Relaxed structures: P6/mmm VB2(10-12) on Pm-3m Ti3AlC(100)

2 cells of VB2(10-12) on 2 of Ti3AlC(100), with [10-1-1] along [011]; the film is strained by −1.4% and −1.6% in the plane and +0.7% along its normal. The learned potential PET-MAD placed the film on the substrate, for up to three pairs of terminations. DFT then relaxed up to 6 Å on each side of the interface, with the rest of the substrate held and the rest of the film rigid, and the same atoms of each slab alone.

The strained slab of P6/mmm VB2(10-12) alone (32 B and 16 V atoms), relaxed in r2SCAN+rVV10:
48
Lattice="4.163 4.163 0 -4.163 4.163 0 0 0 23.04" pbc="T T F"
V 3.918 3.922 6.66
V 1.837 6.003 6.66
B 1.348 1.351 6.946
B -0.734 3.433 6.946
B -0.213 1.871 7.083
B -2.295 3.953 7.084
V 1.28 3.364 7.87
V -0.802 5.446 7.87
B 2.877 4.961 8.183
B 0.795 7.043 8.183
B 3.38 3.383 8.664
B 1.298 5.465 8.664
V 0.772 0.775 9.146
V -1.31 2.857 9.146
B 2.34 2.343 9.539
B 0.258 4.424 9.539
B 0.776 2.86 9.971
B -1.306 4.942 9.971
V 2.348 4.433 10.414
V 0.266 6.514 10.414
B -0.253 1.831 10.854
B -2.335 3.913 10.854
B 0.269 0.272 11.286
B -1.812 2.354 11.286
V 1.833 1.836 11.732
V -0.249 3.917 11.732
B 3.4 3.404 12.162
B 1.319 5.486 12.162
B 1.842 3.927 12.593
B -0.24 6.008 12.593
V -0.77 1.314 13.027
V -2.852 3.396 13.027
B 0.799 2.884 13.453
B -1.283 4.965 13.453
B 1.305 1.308 13.887
B -0.776 3.39 13.887
V 2.893 2.895 14.289
V 0.812 4.976 14.289
B 0.285 0.288 14.886
B -1.797 2.369 14.886
B 2.903 4.988 15.369
B 0.821 7.069 15.369
V 0.353 2.438 15.527
V -1.729 4.52 15.527
B 1.832 3.917 16.137
B -0.249 5.999 16.137
B 2.297 2.299 16.358
B 0.215 4.38 16.358

The interface (6 Al, 32 B, 6 C, 18 Ti and 16 V atoms), relaxed in r2SCAN+rVV10:
78
Lattice="4.163 4.163 0 -4.163 4.163 0 0 0 35.84" pbc="T T F"
C -2.082 6.243 7.08
C 2.081 6.243 7.08
Ti -0.001 2.081 7.367
Ti -2.083 4.161 7.367
Ti 2.08 4.161 7.367
Ti 0 6.244 7.367
Al -0.001 0.001 9.266
Ti 2.08 2.081 9.296
Al -0.001 4.164 9.266
Ti 2.08 6.244 9.296
Ti -0.004 2.078 11.362
C 2.078 2.08 11.352
Ti -2.08 4.162 11.364
Ti 2.083 4.162 11.364
Ti -0.004 6.241 11.362
C 2.078 6.243 11.352
Ti 2.085 2.085 13.447
Al 0.008 4.171 13.418
Al 4.153 4.153 13.424
Ti 2.075 6.238 13.415
Ti 0.01 2.091 15.448
Ti -2.072 4.173 15.447
Ti 2.072 4.162 15.53
Ti -0.001 6.236 15.53
C 2.077 6.24 15.478
C 2.088 2.089 15.577
Al 4.119 4.12 17.406
Ti -1.918 2.246 17.535
Al 0.057 4.221 17.481
Ti 1.91 1.911 17.669
V 2.148 4.219 19.134
V 0.053 6.313 19.134
B -0.42 1.632 19.342
B -2.534 3.745 19.342
B 0.065 0.067 19.804
B -2.009 2.157 19.81
V -0.496 3.669 20.325
V 1.583 1.585 20.402
B 3.164 3.166 20.739
B 1.087 5.252 20.731
B 1.595 3.682 21.165
B -0.483 5.761 21.165
V -0.992 1.095 21.617
V -3.071 3.173 21.617
B 0.563 2.655 22.047
B -1.511 4.728 22.047
B 1.091 1.094 22.484
B -0.989 3.177 22.485
V 2.659 2.662 22.932
V 0.573 4.739 22.929
B 0.059 0.062 23.363
B -2.024 2.141 23.358
B 2.662 4.747 23.792
B 0.581 6.827 23.792
V 0.061 2.145 24.24
V -2.02 4.227 24.24
B 1.629 3.713 24.669
B -0.453 5.795 24.669
B 2.152 2.155 25.1
B 0.07 4.236 25.1
V 3.703 3.705 25.534
V 1.621 5.787 25.534
B 1.109 1.112 25.96
B -0.973 3.193 25.96
B -0.466 1.618 26.394
B -2.548 3.699 26.394
V 1.122 3.204 26.797
V -0.96 5.286 26.797
B 2.676 4.76 27.393
B 0.594 6.841 27.393
B 3.213 3.216 27.877
B 1.131 5.297 27.877
V 0.663 0.666 28.035
V -1.419 2.748 28.035
B 2.142 2.145 28.644
B 0.061 4.226 28.644
B 0.525 2.608 28.865
B -1.556 4.69 28.865

The interface (6 Al, 32 B, 6 C, 18 Ti and 16 V atoms), relaxed in r2SCAN+rVV10:
78
Lattice="4.163 4.163 0 -4.163 4.163 0 0 0 34.56" pbc="T T F"
Ti -2.082 2.083 6.587
Ti 2.081 2.083 6.587
Al -4.16 4.165 6.67
Al 0.003 4.165 6.67
C -2.081 2.081 8.601
Ti 0 2.081 8.61
Ti -2.078 4.162 8.612
Ti 2.085 4.162 8.612
C -2.081 6.244 8.601
Ti 0 6.244 8.61
Al 0.001 0.003 10.684
Ti -2.079 2.082 10.677
Al 0.001 4.166 10.684
Ti -2.079 6.245 10.677
Ti 2.145 4.169 12.691
Ti -0.013 6.161 12.706
C -2.095 2.097 12.772
C 2.06 2.085 12.776
Ti -0.014 2.178 12.772
Ti -2.163 4.17 12.809
Al -0.072 0.091 14.638
Al -0.095 4.186 14.721
Ti 1.965 6.026 14.857
Ti -1.919 6.393 14.872
Ti -2.453 4.119 16.511
Ti 0.07 2.372 16.678
C -1.789 5.965 16.939
C -1.935 1.957 16.958
Ti 0.281 5.468 17.468
Ti 2.831 3.693 17.576
B -1.707 3.103 18.203
B 0.317 0.965 18.294
B -1.292 1.531 18.501
B -3.373 3.558 18.574
V -1.88 5.19 19.131
V 0.26 3.042 19.234
B 1.781 4.64 19.424
B -0.28 6.718 19.453
B 2.332 3.094 19.907
B 0.228 5.156 19.875
V -0.263 0.469 20.374
V -2.351 2.555 20.359
B 1.306 2.048 20.837
B -0.792 4.126 20.81
B -0.27 2.56 21.265
B -2.353 4.642 21.257
V 1.3 4.136 21.691
V -0.784 6.204 21.694
B -1.308 1.518 22.118
B -3.391 3.602 22.112
B 3.379 4.125 22.564
B 1.296 6.207 22.556
V 0.778 1.524 22.986
V -1.305 3.61 22.978
B 2.342 3.09 23.437
B 0.261 5.171 23.437
B 0.789 3.618 23.87
B -1.292 5.7 23.87
V 2.346 5.176 24.306
V 0.265 7.257 24.306
B -0.244 2.586 24.738
B -2.326 4.667 24.738
B 0.275 1.024 25.166
B -1.807 3.105 25.166
V 1.835 2.582 25.567
V -0.247 4.663 25.567
B 3.401 4.152 26.058
B 1.32 6.233 26.058
B 1.828 4.659 26.513
B -0.254 6.74 26.513
V -0.739 2.091 26.832
V -2.821 4.173 26.832
B 0.767 3.599 27.586
B -1.314 5.68 27.586
B 1.282 2.032 27.775
B -0.799 4.114 27.775
V 2.873 3.623 28.046
V 0.792 5.704 28.046

The strained slab of P6/mmm VB2(10-12) alone (32 B and 16 V atoms), relaxed in r2SCAN+rVV10:
48
Lattice="4.163 4.163 0 -4.163 4.163 0 0 0 23.04" pbc="T T F"
B 0.264 1.068 6.666
B -1.817 3.15 6.666
B -1.325 1.56 6.891
B -3.406 3.642 6.891
V 0.155 3.04 7.488
V -1.926 5.122 7.488
B 1.764 4.649 7.676
B -0.318 6.731 7.676
B 2.296 3.1 8.139
B 0.215 5.182 8.139
V -0.323 0.481 8.718
V -2.405 2.562 8.719
B 1.267 2.071 9.118
B -0.815 4.152 9.118
B -0.312 2.574 9.56
B -2.393 4.655 9.56
V 1.255 4.141 10.012
V -0.826 6.223 10.012
B -1.347 1.538 10.436
B -3.429 3.62 10.436
B 3.334 4.138 10.867
B 1.252 6.219 10.867
V 0.737 1.541 11.297
V -1.345 3.623 11.297
B 2.3 3.104 11.748
B 0.219 5.186 11.748
B 0.747 3.633 12.181
B -1.334 5.714 12.181
V 2.304 5.19 12.617
V 0.223 7.271 12.617
B -0.286 2.6 13.049
B -2.368 4.682 13.049
B 0.233 1.038 13.477
B -1.849 3.119 13.477
V 1.793 2.596 13.878
V -0.289 4.677 13.878
B 3.359 4.166 14.369
B 1.278 6.247 14.369
B 1.786 4.673 14.824
B -0.296 6.754 14.824
V -0.781 2.106 15.143
V -2.863 4.187 15.143
B 0.725 3.613 15.897
B -1.356 5.694 15.897
B 1.24 2.047 16.086
B -0.841 4.128 16.086
V 2.831 3.637 16.357
V 0.75 5.718 16.357
